Relaxed structures from a DFT study of a Ge dangling bond (backed by two Ge and one O) near the interface of SiO2 on Ge(001)

They can include metastable forms and reference structures, such as a clean host or a free molecule. Learned potentials proposed many of the starting structures, and made any amorphous part.

A reaction's end (Ge96H4O71Si30), relaxed in r2SCAN:
201
Lattice="11.3532 0 0 0 11.3532 0 -0.0758 -0.4005 28.642" pbc="T T T"
O 11.322 5.693 0.359
O 5.628 11.219 0.375
Ge 9.812 10.116 0.637
Ge 6.931 6.86 0.788
Ge 10.259 4.374 0.882
Ge 3.634 3.694 1.044
Ge 6.678 1.117 1.061
Ge 1.992 1.849 1.097
Ge 1.119 6.789 1.144
Ge 4.5 10.046 1.06
Ge 8.416 5.461 2.156
Ge 11.156 8.579 2.15
Ge 0.044 2.742 2.294
Ge 5.651 8.334 2.31
Ge 8.428 11.278 2.275
Ge 5.444 2.732 2.37
Ge 2.695 5.468 2.427
Ge 2.843 11.297 2.372
Ge 9.802 7.025 3.579
Ge 1.314 9.843 3.643
Ge 9.885 1.337 3.656
Ge 7.009 4.116 3.662
Ge 4.179 6.944 3.704
Ge 7.084 9.779 3.717
Ge 4.206 1.276 3.885
Ge 1.308 4.119 3.88
Ge 8.442 2.724 5.092
Ge 5.623 5.549 5.112
Ge 11.208 5.624 5.108
Ge 2.734 8.4 5.072
Ge 8.465 8.369 5.133
Ge 11.283 11.257 5.096
Ge 2.758 2.701 5.244
Ge 5.657 11.185 5.176
Ge 9.82 4.178 6.527
Ge 1.322 7 6.532
Ge 7.019 6.971 6.54
Ge 4.16 9.789 6.531
Ge 9.875 9.825 6.525
Ge 1.315 1.285 6.586
Ge 7.057 1.297 6.555
Ge 4.207 4.152 6.571
Ge 11.256 2.753 7.937
Ge 5.587 8.379 7.939
Ge 5.617 2.716 7.971
Ge 2.759 5.574 7.951
Ge 8.421 5.568 7.976
Ge 11.279 8.426 7.964
Ge 2.753 11.217 7.964
Ge 8.46 11.231 7.964
Ge 4.179 1.286 9.375
Ge 9.862 1.333 9.359
Ge 1.346 4.139 9.37
Ge 7.023 4.141 9.396
Ge 4.184 6.981 9.377
Ge 9.85 7.002 9.378
Ge 1.335 9.831 9.4
Ge 7 9.806 9.353
Ge 5.599 -0.133 10.787
Ge 11.271 -0.062 10.788
Ge 2.758 2.698 10.801
Ge 8.447 2.717 10.792
Ge 5.593 5.556 10.8
Ge 11.29 5.581 10.765
Ge 2.776 8.415 10.777
Ge 8.41 8.417 10.798
Ge 7.037 1.268 12.194
Ge 4.204 4.099 12.204
Ge 9.861 4.176 12.17
Ge 1.382 6.99 12.172
Ge 6.981 7.005 12.231
Ge 4.145 9.841 12.231
Ge 9.811 9.906 12.179
Ge 1.306 1.327 12.267
Ge 11.269 8.473 13.468
Ge 5.674 2.688 13.61
Ge 2.797 5.533 13.58
Ge 8.4 5.532 13.586
Ge 2.735 -0.101 13.695
Ge 8.417 -0.094 13.72
Ge 11.223 2.769 13.655
Ge 5.524 8.407 13.66
Ge 9.926 6.997 14.826
Ge 1.331 4.203 15.044
Ge 1.412 9.639 15.047
Ge 4.219 1.301 15.055
Ge 9.553 1.649 15.111
Ge 7.223 3.946 15.062
Ge 4.197 6.904 15.082
Ge 6.931 9.795 15.092
H 10.834 0.783 15.971
Ge 0.377 6.15 16.206
Ge 8.655 8.504 16.221
Ge 3.069 3.036 16.3
Ge 5.582 5.25 16.292
Ge 2.294 7.763 16.351
Ge 5.572 -0.095 16.541
Ge 11.205 10.677 16.637
O 9.648 9.905 16.663
Ge 9.114 3.504 16.807
O 4.209 4.273 16.887
O 6.691 1 17.361
O 6.571 5.707 17.721
O 2.461 2.349 17.834
O 10.855 6.076 17.769
O 8.285 7.776 17.781
H 2.535 8.2 17.795
O 4.646 10.448 17.848
O 5.689 8.059 18.159
O 0.078 -0.25 18.33
O 8.398 2.733 18.264
Si 6.977 7.102 18.443
Si 7.044 1.948 18.627
O 1.281 4.527 18.703
O 5.845 2.981 18.933
Si 5.191 9.379 18.945
Si 2.219 3.287 19.124
Si 0.149 5.577 19.164
O 8.972 10.684 19.368
Si 10.563 10.676 19.642
O 3.56 3.934 19.717
O 6.456 9.946 19.755
O 0.82 6.852 19.9
O 7.187 1.095 19.991
O 7.338 6.993 20.039
O 4.048 8.924 19.98
O 10.916 9.155 20.041
Si 5.093 3.748 20.118
O 10.407 4.856 20.093
Si 7.63 10.922 20.232
O 1.555 2.445 20.335
O 5.632 5.225 20.404
O 10.924 0.331 20.846
Si 0.483 8.124 20.836
Si 6.918 5.854 21.124
O 9.585 2.581 21.228
Si 9.59 4.199 21.319
O 8.08 4.744 21.26
O 1.84 8.878 21.304
Si 3.389 8.409 21.354
O 5.201 2.991 21.549
O 3.37 6.783 21.467
O 7.893 10.654 21.798
Si 10.486 1.43 21.944
Si 1.632 2.917 21.889
O 1.684 4.565 21.866
O 11.106 7.561 22.168
Si 2.708 5.693 22.48
O 0.404 2.171 22.609
O 6.511 6.356 22.622
O 4.17 9.081 22.601
O 2.938 2.428 22.684
O 10.319 4.586 22.718
Si 4.305 3.27 22.87
O 9.694 0.669 23.134
O 3.926 4.831 23.119
Si 8.201 0.064 23.191
O 7.19 1.303 23.412
O 1.853 6.569 23.544
O 4.869 0.138 23.553
Si 0.422 7.344 23.631
Si 4.343 10.008 23.917
O 5.111 2.719 24.135
O 8.362 5.365 24.138
Si 5.802 1.267 24.232
Si 9.938 5.11 24.194
Si 7.075 6.31 24.152
O 0.631 8.809 24.266
O 7.967 10.365 24.391
O 10.761 6.463 24.516
O 7.525 7.806 24.528
O 2.899 10.194 24.604
O 5.479 9.383 24.901
Si 7.079 9.232 25.126
Si 1.635 9.498 25.315
O 10.216 4.063 25.397
O 6.141 5.709 25.358
O 6.071 0.997 25.812
O 8.283 2.41 26.071
O 0.794 10.572 26.199
O 2.224 8.325 26.26
Si 9.195 3.651 26.587
H 9.648 7.935 26.624
O 7.477 9.254 26.705
Si 6.857 2.046 26.767
O 6.001 3.439 26.84
Si 6.538 4.973 26.77
O 8.169 4.892 26.919
Si 8.645 8.498 27.554
Si 0.801 10.857 27.799
O 9.937 3.214 27.946
Si 2.441 8.353 27.854
O 1.665 0.843 28.069
O 5.94 5.767 28.06
O 7.192 1.47 28.222
O 3.943 8.804 28.215
H 3.917 3.647 28.252
O 2.064 6.91 28.435
O 10.732 -0.322 28.545
O 1.453 9.508 28.479
O 8.08 7.389 28.566

A reaction's end (Ge96H4O71Si30), relaxed in r2SCAN:
201
Lattice="11.3532 0 0 0 11.3532 0 -0.0758 -0.4005 28.642" pbc="T T T"
O 11.339 5.685 0.363
O 5.642 11.204 0.364
Ge 9.828 10.108 0.644
Ge 6.933 6.861 0.808
Ge 10.274 4.369 0.888
Ge 6.699 1.105 1.037
Ge 3.648 3.684 1.045
Ge 4.508 10.034 1.044
Ge 2.004 1.841 1.103
Ge 1.138 6.786 1.138
Ge 8.436 5.46 2.158
Ge 11.173 8.569 2.152
Ge 0.055 2.73 2.298
Ge 5.652 8.329 2.32
Ge 8.438 11.268 2.275
Ge 5.467 2.719 2.355
Ge 2.709 5.461 2.425
Ge 2.858 11.283 2.366
Ge 9.822 7.013 3.584
Ge 1.332 9.83 3.643
Ge 9.898 1.319 3.66
Ge 7.029 4.102 3.656
Ge 4.189 6.93 3.713
Ge 7.096 9.768 3.72
Ge 4.229 1.26 3.874
Ge 1.324 4.108 3.88
Ge 8.456 2.707 5.094
Ge 5.641 5.529 5.11
Ge 11.223 5.608 5.114
Ge 2.744 8.385 5.079
Ge 8.479 8.352 5.133
Ge 11.298 11.236 5.099
Ge 2.778 2.681 5.236
Ge 5.67 11.171 5.179
Ge 9.835 4.159 6.529
Ge 1.338 6.979 6.54
Ge 7.033 6.954 6.542
Ge 4.171 9.775 6.535
Ge 9.899 9.791 6.531
Ge 1.331 1.268 6.583
Ge 7.078 1.273 6.559
Ge 4.235 4.121 6.567
Ge 11.271 2.732 7.938
Ge 2.785 5.545 7.937
Ge 5.597 8.36 7.94
Ge 5.64 2.687 7.98
Ge 8.432 5.545 7.978
Ge 11.297 8.391 7.987
Ge 2.763 11.201 7.969
Ge 8.48 11.195 7.961
Ge 4.193 1.262 9.384
Ge 9.879 1.296 9.352
Ge 1.375 4.118 9.359
Ge 7.044 4.116 9.408
Ge 4.195 6.952 9.37
Ge 9.858 6.96 9.399
Ge 1.353 9.811 9.414
Ge 7.016 9.779 9.357
Ge 11.283 -0.085 10.798
Ge 2.773 2.681 10.804
Ge 8.468 2.673 10.791
Ge 5.601 5.533 10.8
Ge 11.32 5.533 10.771
Ge 2.797 8.378 10.781
Ge 8.413 8.384 10.81
Ge 5.612 11.188 10.793
Ge 7.037 1.248 12.2
Ge 9.966 4.041 12.168
Ge 4.211 4.094 12.217
Ge 7.016 6.926 12.249
Ge 1.369 6.986 12.177
Ge 4.207 9.76 12.24
Ge 9.807 9.879 12.177
Ge 1.363 1.277 12.27
Ge 8.502 5.429 13.507
Ge 11.27 8.483 13.488
Ge 5.648 2.659 13.626
Ge 2.763 5.518 13.581
Ge 8.432 -0.085 13.709
Ge 11.279 2.641 13.737
Ge 5.603 8.367 13.723
Ge 2.754 11.149 13.658
Ge 9.885 6.969 14.783
Ge 4.173 1.241 15.018
Ge 7.352 3.828 14.996
Ge 1.308 4.225 15.075
Ge 3.973 7.063 15.077
Ge 1.247 9.826 15.085
Ge 6.98 9.828 15.144
Ge 9.686 1.437 15.243
H 6.358 5.156 15.31
Ge 0.317 6.188 16.214
Ge 8.675 8.462 16.246
Ge 3.026 2.972 16.259
Ge 2.093 7.94 16.37
Ge 5.553 -0.072 16.547
Ge 5.235 5.506 16.495
Ge 10.896 10.992 16.463
O 4.446 3.973 16.725
Ge 9.137 3.451 16.811
O 9.967 9.517 16.801
O 6.644 1.022 17.401
O 2.453 2.355 17.828
O 6.422 5.681 17.798
O 10.826 6.068 17.784
O 8.242 7.644 17.752
H 2.478 8.231 17.817
O 4.613 10.449 17.832
O 5.664 8.069 18.147
O 11.268 -0.004 18.175
O 8.414 2.705 18.276
Si 6.925 7.09 18.474
Si 7.049 1.953 18.665
O 1.194 4.472 18.763
Si 5.159 9.392 18.934
O 5.893 3.011 19.021
Si 2.239 3.301 19.117
Si 0.114 5.591 19.187
O 8.937 10.614 19.317
O 3.587 4.077 19.524
Si 10.544 10.752 19.497
O 6.424 9.95 19.741
O 0.807 6.872 19.901
O 11.054 9.263 19.875
O 7.215 1.077 20.013
O 4.028 8.929 19.971
Si 5.043 3.787 20.123
O 10.347 4.927 20.126
O 7.276 7.01 20.068
Si 7.628 10.89 20.216
O 1.767 2.408 20.379
O 5.591 5.236 20.508
O 10.856 0.4 20.731
Si 0.482 8.202 20.771
O 9.527 2.633 21.223
Si 6.878 5.892 21.188
Si 9.554 4.245 21.349
O 8.046 4.793 21.326
O 1.841 8.9 21.315
Si 3.386 8.433 21.361
O 4.966 2.982 21.524
O 3.375 6.807 21.478
O 1.706 4.567 21.819
O 7.894 10.602 21.779
Si 10.441 1.456 21.871
Si 1.648 2.919 21.917
O 11.04 7.702 22.101
O 0.361 2.193 22.53
Si 2.676 5.724 22.471
O 4.175 9.118 22.597
O 10.306 4.617 22.741
O 6.48 6.418 22.676
O 2.847 2.48 22.895
Si 4.234 3.309 22.933
O 9.691 0.662 23.067
Si 8.205 0.048 23.15
O 3.88 4.881 23.17
O 7.193 1.292 23.351
O 4.848 0.185 23.545
O 1.755 6.599 23.472
Si 0.354 7.429 23.56
Si 4.344 10.048 23.913
O 5.168 2.77 24.111
Si 5.821 1.298 24.197
Si 9.912 5.171 24.203
O 8.325 5.371 24.161
Si 7.052 6.336 24.203
O 0.624 8.867 24.233
O 7.986 10.375 24.375
O 10.68 6.569 24.455
O 7.522 7.821 24.594
O 2.903 10.215 24.61
O 5.49 9.431 24.891
Si 7.086 9.271 25.139
Si 1.629 9.519 25.303
O 10.228 4.159 25.427
O 6.12 5.728 25.404
O 6.108 1.018 25.772
O 8.304 2.453 26.053
O 2.207 8.331 26.242
O 0.792 10.584 26.2
Si 9.204 3.694 26.596
H 9.622 7.947 26.623
Si 6.886 2.053 26.748
O 7.486 9.324 26.717
Si 6.53 4.975 26.805
O 6.012 3.434 26.853
O 8.162 4.914 26.951
Si 8.632 8.523 27.558
Si 2.44 8.352 27.835
Si 0.807 10.859 27.801
O 9.942 3.226 27.946
O 1.675 0.842 28.073
O 5.924 5.741 28.107
O 7.22 1.442 28.19
H 3.917 3.633 28.249
O 3.946 8.797 28.196
O 2.066 6.907 28.416
O 1.46 9.506 28.471
O 10.743 -0.323 28.557
O 8.034 7.416 28.551

A reaction's end (Ge96H4O71Si30), relaxed in r2SCAN:
201
Lattice="11.3532 0 0 0 11.3532 0 -0.0758 -0.4005 28.642" pbc="T T T"
O 11.337 5.692 0.365
O 5.644 11.213 0.369
Ge 9.825 10.113 0.632
Ge 6.937 6.859 0.801
Ge 10.269 4.373 0.876
Ge 3.645 3.689 1.047
Ge 4.51 10.042 1.046
Ge 6.694 1.114 1.052
Ge 2.003 1.844 1.099
Ge 1.135 6.788 1.149
Ge 8.43 5.458 2.157
Ge 11.168 8.576 2.151
Ge 0.052 2.735 2.29
Ge 5.655 8.331 2.313
Ge 8.44 11.27 2.272
Ge 5.457 2.724 2.367
Ge 2.706 5.461 2.432
Ge 2.857 11.29 2.369
Ge 9.817 7.018 3.58
Ge 1.33 9.836 3.643
Ge 9.898 1.324 3.657
Ge 7.023 4.109 3.659
Ge 4.19 6.936 3.709
Ge 7.095 9.773 3.716
Ge 4.22 1.267 3.883
Ge 1.318 4.109 3.88
Ge 8.456 2.717 5.087
Ge 5.637 5.538 5.115
Ge 11.221 5.616 5.11
Ge 2.746 8.392 5.075
Ge 8.478 8.36 5.133
Ge 11.299 11.245 5.101
Ge 2.769 2.689 5.243
Ge 5.67 11.177 5.177
Ge 7.075 1.29 6.55
Ge 9.834 4.167 6.526
Ge 1.339 6.989 6.535
Ge 7.033 6.962 6.541
Ge 4.172 9.781 6.533
Ge 9.897 9.803 6.532
Ge 1.329 1.275 6.592
Ge 4.221 4.136 6.573
Ge 11.267 2.746 7.942
Ge 5.6 8.369 7.939
Ge 5.631 2.698 7.974
Ge 2.774 5.562 7.952
Ge 8.437 5.556 7.975
Ge 11.302 8.402 7.982
Ge 2.766 11.205 7.97
Ge 8.482 11.224 7.951
Ge 7.016 9.81 9.335
Ge 4.195 1.268 9.383
Ge 9.88 1.313 9.36
Ge 1.361 4.128 9.375
Ge 7.038 4.13 9.394
Ge 4.194 6.972 9.379
Ge 9.869 6.968 9.395
Ge 1.355 9.818 9.416
Ge 11.289 -0.072 10.799
Ge 2.771 2.683 10.8
Ge 8.437 2.678 10.786
Ge 5.603 5.54 10.795
Ge 11.308 5.546 10.805
Ge 2.798 8.398 10.797
Ge 8.448 8.443 10.769
Ge 5.612 11.194 10.794
Ge 7.044 1.236 12.208
Ge 9.927 4.019 12.19
Ge 4.197 4.104 12.204
Ge 1.385 6.993 12.198
Ge 6.984 7.048 12.172
Ge 9.827 9.902 12.196
Ge 1.351 1.294 12.279
Ge 4.192 9.804 12.259
Ge 8.64 5.71 13.368
Ge -0.019 8.537 13.504
Ge 5.622 2.638 13.588
Ge 2.792 5.526 13.593
Ge 2.747 -0.163 13.699
Ge 8.446 -0.081 13.738
Ge 5.578 8.389 13.719
Ge 11.252 2.632 13.753
H 7.551 4.999 14.398
Ge 9.974 7.055 14.844
Ge 1.306 4.197 15.04
Ge 4.177 1.285 15.065
Ge 4.167 6.913 15.099
Ge 6.981 9.823 15.144
Ge 1.348 9.777 15.157
Ge 9.748 1.366 15.299
Ge 7.003 3.679 15.322
Ge 0.399 6.163 16.214
Ge 2.987 3.009 16.317
Ge 8.683 8.488 16.282
Ge 5.435 5.217 16.378
Ge 2.262 7.837 16.354
Ge 10.977 10.946 16.521
Ge 5.564 -0.07 16.557
Ge 9.137 3.408 16.737
O 9.973 9.525 16.863
O 4.043 4.286 16.973
O 6.681 1.044 17.367
O 2.377 2.309 17.837
O 6.42 5.689 17.792
O 10.863 6.053 17.76
O 8.252 7.631 17.755
H 2.554 8.15 17.819
O 4.625 10.491 17.863
O 5.691 8.121 18.107
O 11.285 -0.007 18.236
O 8.447 2.72 18.26
Si 6.905 7.09 18.446
Si 7.085 1.961 18.647
O 1.296 4.537 18.737
Si 5.169 9.402 18.943
O 5.898 3.003 18.972
Si 2.189 3.256 19.131
Si 0.151 5.587 19.169
O 8.935 10.612 19.35
Si 10.541 10.745 19.549
O 3.557 3.835 19.73
O 6.411 9.971 19.778
O 0.804 6.875 19.899
O 11.041 9.251 19.908
O 7.228 1.093 19.998
O 4.038 8.896 19.964
O 10.393 4.874 20.087
O 7.232 7.026 20.051
Si 5.088 3.72 20.152
Si 7.624 10.906 20.239
O 1.507 2.423 20.336
O 5.575 5.212 20.454
O 10.839 0.364 20.808
Si 0.486 8.19 20.787
Si 6.861 5.874 21.141
O 9.535 2.619 21.237
O 8.059 4.8 21.25
Si 9.562 4.235 21.31
O 1.851 8.886 21.318
Si 3.391 8.4 21.353
O 3.362 6.774 21.469
O 5.191 2.973 21.589
O 1.659 4.556 21.841
O 7.877 10.644 21.807
Si 10.437 1.452 21.925
Si 1.596 2.909 21.883
O 11.054 7.674 22.114
Si 2.666 5.691 22.466
O 0.359 2.179 22.602
O 6.467 6.373 22.643
O 4.187 9.073 22.593
O 2.901 2.419 22.682
O 10.298 4.624 22.706
Si 4.264 3.263 22.889
O 9.664 0.688 23.126
O 3.87 4.824 23.134
Si 8.178 0.071 23.191
O 7.162 1.308 23.409
O 1.773 6.58 23.488
O 4.857 0.131 23.566
Si 0.364 7.395 23.573
Si 4.344 9.995 23.915
O 8.319 5.347 24.134
Si 5.781 1.27 24.241
O 5.061 2.709 24.161
Si 9.906 5.146 24.177
Si 7.049 6.316 24.164
O 0.611 8.834 24.254
O 7.955 10.374 24.397
O 10.685 6.532 24.459
O 7.529 7.804 24.537
O 2.899 10.17 24.6
O 5.478 9.372 24.904
Si 7.079 9.232 25.129
Si 1.625 9.492 25.309
O 10.214 4.119 25.393
O 6.121 5.726 25.379
O 6.077 1.005 25.818
O 8.288 2.437 26.063
O 0.801 10.573 26.2
O 2.202 8.312 26.257
Si 9.197 3.681 26.578
H 9.642 7.917 26.626
O 7.48 9.253 26.709
Si 6.869 2.055 26.765
Si 6.532 4.983 26.783
O 6.006 3.445 26.851
O 8.165 4.913 26.925
Si 8.647 8.494 27.556
Si 2.443 8.351 27.848
Si 0.811 10.856 27.799
O 9.945 3.234 27.932
O 1.679 0.839 28.071
O 5.937 5.767 28.079
O 7.211 1.472 28.218
O 3.948 8.81 28.197
H 3.925 3.643 28.254
O 2.083 6.909 28.444
O 1.458 9.505 28.48
O 10.744 -0.32 28.551
O 8.079 7.401 28.583

A reaction's end (Ge96H4O71Si30), relaxed in r2SCAN:
201
Lattice="11.3532 0 0 0 11.3532 0 -0.0758 -0.4005 28.642" pbc="T T T"
O 11.338 5.695 0.369
O 5.643 11.214 0.37
Ge 9.825 10.113 0.639
Ge 6.933 6.861 0.804
Ge 10.271 4.376 0.884
Ge 3.645 3.69 1.048
Ge 4.508 10.043 1.045
Ge 6.696 1.114 1.05
Ge 2.002 1.844 1.101
Ge 1.137 6.79 1.152
Ge 8.431 5.462 2.161
Ge 11.17 8.577 2.156
Ge 0.053 2.737 2.296
Ge 5.651 8.333 2.316
Ge 8.438 11.272 2.276
Ge 5.461 2.727 2.365
Ge 2.708 5.463 2.434
Ge 2.857 11.291 2.37
Ge 9.818 7.021 3.585
Ge 1.331 9.838 3.648
Ge 9.897 1.327 3.661
Ge 7.024 4.111 3.664
Ge 4.189 6.938 3.714
Ge 7.093 9.773 3.72
Ge 4.223 1.269 3.882
Ge 1.32 4.112 3.884
Ge 8.456 2.716 5.096
Ge 5.637 5.541 5.119
Ge 11.222 5.618 5.114
Ge 2.745 8.393 5.082
Ge 8.477 8.362 5.136
Ge 11.297 11.247 5.105
Ge 2.774 2.691 5.244
Ge 5.67 11.179 5.181
Ge 9.835 4.17 6.532
Ge 1.337 6.99 6.542
Ge 7.034 6.964 6.548
Ge 4.173 9.783 6.538
Ge 9.895 9.805 6.536
Ge 1.331 1.278 6.591
Ge 7.075 1.286 6.559
Ge 4.223 4.137 6.577
Ge 11.271 2.747 7.944
Ge 5.599 8.371 7.946
Ge 5.637 2.703 7.979
Ge 2.774 5.561 7.955
Ge 8.436 5.557 7.983
Ge 11.297 8.404 7.987
Ge 2.765 11.208 7.973
Ge 8.478 11.215 7.964
Ge 4.196 1.274 9.382
Ge 9.88 1.315 9.358
Ge 1.359 4.132 9.381
Ge 7.042 4.13 9.406
Ge 4.196 6.968 9.381
Ge 9.865 6.972 9.403
Ge 1.354 9.819 9.416
Ge 7.018 9.796 9.358
Ge 11.283 -0.072 10.796
Ge 2.775 2.691 10.801
Ge 8.466 2.693 10.793
Ge 5.606 5.545 10.804
Ge 11.301 5.547 10.809
Ge 2.797 8.397 10.791
Ge 8.424 8.403 10.803
Ge 5.611 11.2 10.795
Ge 7.047 1.258 12.192
Ge 4.21 4.099 12.21
Ge 9.898 4.083 12.213
Ge 1.385 6.993 12.191
Ge 7.003 6.981 12.235
Ge 4.194 9.801 12.247
Ge 9.822 9.888 12.183
Ge 1.354 1.296 12.264
Ge 11.298 8.5 13.501
Ge 5.65 2.652 13.605
Ge 2.803 5.539 13.59
Ge 8.45 5.512 13.56
Ge 2.75 -0.16 13.677
Ge 8.408 -0.111 13.704
Ge 11.293 2.695 13.716
Ge 5.576 8.383 13.703
Ge 9.921 6.995 14.806
Ge 4.185 1.278 15.041
Ge 7.081 4.069 14.998
Ge 1.341 4.224 15.067
Ge 4.138 6.957 15.11
Ge 1.342 9.764 15.114
Ge 6.978 9.796 15.146
Ge 9.847 1.278 15.167
Ge 0.374 6.189 16.205
Ge 3.048 3.015 16.301
Ge 5.492 5.31 16.334
Ge 8.699 8.466 16.269
Ge 8.791 3.071 16.437
Ge 2.232 7.858 16.359
Ge 5.534 -0.108 16.533
Ge 11.016 10.919 16.512
H 9.87 4.141 16.597
O 9.969 9.538 16.838
O 4.225 4.205 16.901
O 6.634 0.997 17.371
O 2.441 2.335 17.833
O 6.479 5.686 17.776
O 10.851 6.062 17.758
O 8.271 7.67 17.777
H 2.52 8.189 17.82
O 4.593 10.438 17.829
O 8.368 2.724 18.133
O 5.695 8.087 18.128
O 11.295 -0.001 18.218
Si 6.938 7.086 18.457
Si 7.037 1.946 18.621
O 1.251 4.506 18.728
Si 5.168 9.387 18.929
O 5.865 2.983 18.984
Si 2.206 3.273 19.125
Si 0.137 5.587 19.163
O 8.95 10.604 19.334
Si 10.555 10.74 19.53
O 3.554 3.934 19.688
O 6.414 9.999 19.73
O 0.818 6.867 19.889
O 11.063 9.247 19.88
O 7.271 1.109 19.977
O 4.054 8.898 19.975
Si 5.07 3.746 20.142
O 10.377 4.908 20.1
O 7.269 7.018 20.061
Si 7.635 10.91 20.211
O 1.583 2.411 20.342
O 5.597 5.222 20.448
O 10.856 0.362 20.785
Si 0.497 8.186 20.771
O 9.555 2.621 21.205
Si 6.877 5.873 21.152
Si 9.567 4.236 21.317
O 8.057 4.781 21.276
O 1.858 8.884 21.31
Si 3.398 8.402 21.358
O 3.371 6.776 21.474
O 5.137 2.985 21.572
O 1.67 4.553 21.837
O 7.87 10.64 21.78
Si 10.444 1.449 21.899
Si 1.613 2.905 21.889
O 11.057 7.682 22.099
Si 2.667 5.695 22.467
O 0.364 2.173 22.581
O 6.473 6.374 22.649
O 4.185 9.08 22.601
O 2.892 2.429 22.737
O 10.301 4.608 22.718
Si 4.259 3.275 22.904
O 9.665 0.682 23.093
O 3.869 4.836 23.149
Si 8.179 0.065 23.164
O 7.167 1.303 23.387
O 1.766 6.583 23.48
O 4.853 0.143 23.566
Si 0.361 7.405 23.562
Si 4.345 10.006 23.921
O 8.321 5.347 24.142
Si 5.793 1.275 24.231
O 5.092 2.724 24.152
Si 9.908 5.15 24.183
Si 7.05 6.315 24.174
O 0.615 8.842 24.244
O 10.679 6.544 24.446
O 7.962 10.368 24.371
O 7.527 7.804 24.548
O 2.901 10.178 24.608
O 5.484 9.386 24.905
Si 7.085 9.24 25.125
Si 1.623 9.497 25.308
O 10.222 4.135 25.407
O 6.121 5.723 25.386
O 6.094 1.006 25.806
O 8.298 2.443 26.062
O 0.795 10.575 26.2
O 2.196 8.314 26.255
Si 9.202 3.688 26.586
H 9.642 7.918 26.633
O 7.495 9.278 26.702
Si 6.879 2.054 26.762
Si 6.533 4.979 26.791
O 6.011 3.439 26.853
O 8.165 4.915 26.934
Si 8.647 8.503 27.556
Si 2.44 8.353 27.846
Si 0.807 10.858 27.8
O 9.946 3.236 27.94
O 1.675 0.841 28.072
O 5.933 5.758 28.088
O 7.219 1.462 28.212
O 3.945 8.814 28.194
H 3.921 3.643 28.255
O 2.082 6.911 28.443
O 1.455 9.506 28.478
O 10.74 -0.319 28.551
O 8.057 7.412 28.573
